Relaxed surfaces of Ti9Mo4Hf12Sn15 (P-31m)

Miller indices refer to the conventional cell with roughly a = 8.1 Å, c = 26.8 Å. A slab's termination, or an adsorbate's site, needn't be the most stable one. Unless it was free, the lattice is the bulk crystal's, which may come from another functional.

A (0001) slab (24 Hf, 8 Mo, 30 Sn and 18 Ti atoms), relaxed in RPBE:
80
Lattice="8.2995 0 0 -4.1498 7.1876 0 0 0 42.6575" pbc="T T F"
Ti 4.15 2.396 7.83
Sn 1.479 2.878 8.575
Sn -2.396 4.468 8.575
Sn 0.918 7.029 8.575
Ti 2.193 0.113 9.126
Ti 7.105 1.842 9.126
Ti 3.151 5.232 9.126
Mo 4.15 2.396 10.209
Mo 0 4.792 10.195
Hf 6.383 0.001 11.476
Hf 0.959 1.659 11.476
Hf -3.192 5.528 11.476
Sn -1.682 2.939 11.619
Sn 2.445 4.262 11.619
Sn -0.764 7.174 11.619
Ti 4.15 2.396 12.99
Ti 0 4.792 12.954
Hf 1.957 0.003 14.385
Hf 7.319 1.693 14.385
Sn 1.657 2.885 14.363
Sn -2.48 4.31 14.363
Hf 3.174 5.492 14.385
Sn 0.823 7.18 14.363
Mo 4.15 2.396 15.724
Mo 0 4.792 15.75
Sn 3.335 0.002 17.118
Hf 0.979 1.701 17.112
Sn 6.631 2.887 17.118
Sn 2.484 4.299 17.118
Hf -3.166 5.489 17.112
Hf 2.187 7.185 17.112
Ti 4.15 2.396 18.49
Ti 0 4.792 18.498
Sn 4.968 0.002 19.912
Hf -0.987 1.712 19.948
Sn 1.668 2.885 19.912
Sn 5.814 4.301 19.912
Hf 3.161 5.477 19.948
Hf -2.174 7.186 19.948
Ti 4.15 2.396 21.331
Ti 0 4.792 21.327
Hf 6.324 0.002 22.71
Hf 0.989 1.71 22.71
Sn -1.664 2.887 22.745
Sn 2.482 4.303 22.745
Hf 5.136 5.476 22.71
Sn -0.818 7.186 22.745
Ti 4.15 2.396 24.16
Ti 0 4.792 24.168
Hf 1.963 0.002 25.545
Hf 7.316 1.699 25.545
Sn 1.666 2.889 25.54
Sn -2.481 4.3 25.54
Hf 3.171 5.487 25.545
Sn 0.815 7.186 25.54
Mo 4.15 2.396 26.908
Mo 0 4.792 26.934
Sn 3.327 0.007 28.295
Hf 0.976 1.696 28.273
Sn 6.63 2.877 28.295
Sn 2.493 4.303 28.295
Hf -3.169 5.495 28.273
Hf 2.193 7.185 28.273
Ti 4.15 2.396 29.703
Ti 0 4.792 29.668
Sn 4.913 0.013 31.039
Sn 1.705 2.926 31.039
Sn 5.831 4.248 31.039
Hf 1.917 -0.001 31.182
Hf -0.958 1.66 31.182
Hf 3.191 5.528 31.182
Mo 0 4.792 32.449
Mo 4.15 2.396 32.462
Ti 0.998 1.955 33.531
Ti -2.956 5.345 33.531
Ti 1.957 7.075 33.531
Sn 3.232 0.159 34.083
Sn 6.546 2.72 34.083
Sn 2.671 4.309 34.083
Ti 0 4.792 34.827

A (0001) slab with Cl added as an adsorbate (1 Cl, 24 Hf, 8 Mo, 30 Sn and 18 Ti atoms), relaxed in RPBE with the first 71 atoms held:
81
Lattice="8.2995 0 0 -4.1498 7.1876 0 0 0 42.6575" pbc="T T F"
Ti 4.15 2.396 6.58
Sn 1.479 2.878 7.325
Sn -2.396 4.468 7.325
Sn 0.918 7.029 7.325
Ti 2.193 0.113 7.876
Ti 7.105 1.842 7.876
Ti 3.151 5.232 7.876
Mo 0 4.792 8.945
Mo 4.15 2.396 8.959
Hf 6.383 0.001 10.226
Hf 0.959 1.659 10.226
Hf -3.192 5.528 10.226
Sn -1.682 2.939 10.369
Sn 2.445 4.262 10.369
Sn -0.764 7.174 10.369
Ti 4.15 2.396 11.74
Ti 0 4.792 11.704
Hf 1.957 0.003 13.135
Hf 7.319 1.693 13.135
Sn 1.657 2.885 13.113
Sn -2.48 4.31 13.113
Hf 3.174 5.492 13.135
Sn 0.823 7.18 13.113
Mo 4.15 2.396 14.474
Mo 0 4.792 14.5
Sn 3.335 0.002 15.868
Hf 0.979 1.701 15.862
Sn 6.631 2.887 15.868
Sn 2.484 4.299 15.868
Hf -3.166 5.489 15.862
Hf 2.187 7.185 15.862
Ti 4.15 2.396 17.24
Ti 0 4.792 17.248
Sn 4.968 0.002 18.662
Hf -0.987 1.712 18.698
Sn 1.668 2.885 18.662
Sn 5.814 4.301 18.662
Hf 3.161 5.477 18.698
Hf -2.174 7.186 18.698
Ti 4.15 2.396 20.081
Ti 0 4.792 20.077
Hf 6.324 0.002 21.46
Hf 0.989 1.71 21.46
Sn -1.664 2.887 21.495
Sn 2.482 4.303 21.495
Hf 5.136 5.476 21.46
Sn -0.818 7.186 21.495
Ti 4.15 2.396 22.91
Ti 0 4.792 22.918
Hf 1.963 0.002 24.295
Hf 7.316 1.699 24.295
Sn 1.666 2.889 24.29
Sn -2.481 4.3 24.29
Hf 3.171 5.487 24.295
Sn 0.815 7.186 24.29
Mo 4.15 2.396 25.658
Mo 0 4.792 25.684
Sn 3.327 0.007 27.045
Hf 0.976 1.696 27.023
Sn 6.63 2.877 27.045
Sn 2.493 4.303 27.045
Hf -3.169 5.495 27.023
Hf 2.193 7.185 27.023
Ti 0 4.792 28.418
Ti 4.15 2.396 28.453
Sn 4.913 0.013 29.789
Sn 1.705 2.926 29.789
Sn 5.831 4.248 29.789
Hf 1.917 -0.001 29.932
Hf -0.958 1.66 29.932
Hf 3.191 5.528 29.932
Mo 0 4.792 31.146
Mo 4.15 2.396 31.151
Ti 0.912 1.782 32.311
Ti -3.063 5.507 32.311
Ti 2.151 7.087 32.311
Sn 3.388 0.16 32.748
Sn 6.467 2.854 32.748
Sn 2.595 4.173 32.748
Ti 0 4.792 33.523
Cl 0 0 33.877

A (0001) slab with Cl added as an adsorbate (1 Cl, 24 Hf, 8 Mo, 30 Sn and 18 Ti atoms), relaxed in RPBE with the first 71 atoms held:
81
Lattice="8.2995 0 0 -4.1498 7.1876 0 0 0 42.6575" pbc="T T F"
Ti 4.15 2.396 6.58
Sn 1.479 2.878 7.325
Sn -2.396 4.468 7.325
Sn 0.918 7.029 7.325
Ti 2.193 0.113 7.876
Ti 7.105 1.842 7.876
Ti 3.151 5.232 7.876
Mo 0 4.792 8.945
Mo 4.15 2.396 8.959
Hf 6.383 0.001 10.226
Hf 0.959 1.659 10.226
Hf -3.192 5.528 10.226
Sn -1.682 2.939 10.369
Sn 2.445 4.262 10.369
Sn -0.764 7.174 10.369
Ti 4.15 2.396 11.74
Ti 0 4.792 11.704
Hf 1.957 0.003 13.135
Hf 7.319 1.693 13.135
Sn 1.657 2.885 13.113
Sn -2.48 4.31 13.113
Hf 3.174 5.492 13.135
Sn 0.823 7.18 13.113
Mo 4.15 2.396 14.474
Mo 0 4.792 14.5
Sn 3.335 0.002 15.868
Hf 0.979 1.701 15.862
Sn 6.631 2.887 15.868
Sn 2.484 4.299 15.868
Hf -3.166 5.489 15.862
Hf 2.187 7.185 15.862
Ti 4.15 2.396 17.24
Ti 0 4.792 17.248
Sn 4.968 0.002 18.662
Hf -0.987 1.712 18.698
Sn 1.668 2.885 18.662
Sn 5.814 4.301 18.662
Hf 3.161 5.477 18.698
Hf -2.174 7.186 18.698
Ti 4.15 2.396 20.081
Ti 0 4.792 20.077
Hf 6.324 0.002 21.46
Hf 0.989 1.71 21.46
Sn -1.664 2.887 21.495
Sn 2.482 4.303 21.495
Hf 5.136 5.476 21.46
Sn -0.818 7.186 21.495
Ti 4.15 2.396 22.91
Ti 0 4.792 22.918
Hf 1.963 0.002 24.295
Hf 7.316 1.699 24.295
Sn 1.666 2.889 24.29
Sn -2.481 4.3 24.29
Hf 3.171 5.487 24.295
Sn 0.815 7.186 24.29
Mo 4.15 2.396 25.658
Mo 0 4.792 25.684
Sn 3.327 0.007 27.045
Hf 0.976 1.696 27.023
Sn 6.63 2.877 27.045
Sn 2.493 4.303 27.045
Hf -3.169 5.495 27.023
Hf 2.193 7.185 27.023
Ti 0 4.792 28.418
Ti 4.15 2.396 28.453
Sn 4.913 0.013 29.789
Sn 1.705 2.926 29.789
Sn 5.831 4.248 29.789
Hf 1.917 -0.001 29.932
Hf -0.958 1.66 29.932
Hf 3.191 5.528 29.932
Mo 4.15 2.396 31.233
Mo 0 4.792 31.173
Ti 1.019 1.932 32.29
Ti -2.982 5.338 32.292
Ti 1.967 7.102 32.291
Sn 3.23 0.094 32.772
Sn 6.605 2.749 32.772
Sn 2.616 4.344 32.772
Ti -0.001 4.792 33.808
Cl -0.029 4.789 36.059

A (0001) slab with OH added as an adsorbate (1 H, 24 Hf, 8 Mo, 1 O, 30 Sn and 18 Ti atoms), relaxed in RPBE with the first 71 atoms held:
82
Lattice="8.2995 0 0 -4.1498 7.1876 0 0 0 42.6575" pbc="T T F"
Ti 4.15 2.396 6.58
Sn 1.479 2.878 7.325
Sn -2.396 4.468 7.325
Sn 0.918 7.029 7.325
Ti 2.193 0.113 7.876
Ti 7.105 1.842 7.876
Ti 3.151 5.232 7.876
Mo 0 4.792 8.945
Mo 4.15 2.396 8.959
Hf 6.383 0.001 10.226
Hf 0.959 1.659 10.226
Hf -3.192 5.528 10.226
Sn -1.682 2.939 10.369
Sn 2.445 4.262 10.369
Sn -0.764 7.174 10.369
Ti 4.15 2.396 11.74
Ti 0 4.792 11.704
Hf 1.957 0.003 13.135
Hf 7.319 1.693 13.135
Sn 1.657 2.885 13.113
Sn -2.48 4.31 13.113
Hf 3.174 5.492 13.135
Sn 0.823 7.18 13.113
Mo 4.15 2.396 14.474
Mo 0 4.792 14.5
Sn 3.335 0.002 15.868
Hf 0.979 1.701 15.862
Sn 6.631 2.887 15.868
Sn 2.484 4.299 15.868
Hf -3.166 5.489 15.862
Hf 2.187 7.185 15.862
Ti 4.15 2.396 17.24
Ti 0 4.792 17.248
Sn 4.968 0.002 18.662
Hf -0.987 1.712 18.698
Sn 1.668 2.885 18.662
Sn 5.814 4.301 18.662
Hf 3.161 5.477 18.698
Hf -2.174 7.186 18.698
Ti 4.15 2.396 20.081
Ti 0 4.792 20.077
Hf 6.324 0.002 21.46
Hf 0.989 1.71 21.46
Sn -1.664 2.887 21.495
Sn 2.482 4.303 21.495
Hf 5.136 5.476 21.46
Sn -0.818 7.186 21.495
Ti 4.15 2.396 22.91
Ti 0 4.792 22.918
Hf 1.963 0.002 24.295
Hf 7.316 1.699 24.295
Sn 1.666 2.889 24.29
Sn -2.481 4.3 24.29
Hf 3.171 5.487 24.295
Sn 0.815 7.186 24.29
Mo 4.15 2.396 25.658
Mo 0 4.792 25.684
Sn 3.327 0.007 27.045
Hf 0.976 1.696 27.023
Sn 6.63 2.877 27.045
Sn 2.493 4.303 27.045
Hf -3.169 5.495 27.023
Hf 2.193 7.185 27.023
Ti 0 4.792 28.418
Ti 4.15 2.396 28.453
Sn 4.913 0.013 29.789
Sn 1.705 2.926 29.789
Sn 5.831 4.248 29.789
Hf 1.917 -0.001 29.932
Hf -0.958 1.66 29.932
Hf 3.191 5.528 29.932
Mo 4.15 2.396 31.13
Mo 0 4.792 31.132
Ti 0.879 1.666 32.29
Ti -3.147 5.594 32.29
Ti 2.268 7.116 32.29
Sn 3.436 0.176 32.765
Sn 6.429 2.888 32.765
Sn 2.584 4.124 32.765
O 0 0 33.293
Ti 0 4.792 33.492
H 0 0.001 34.266
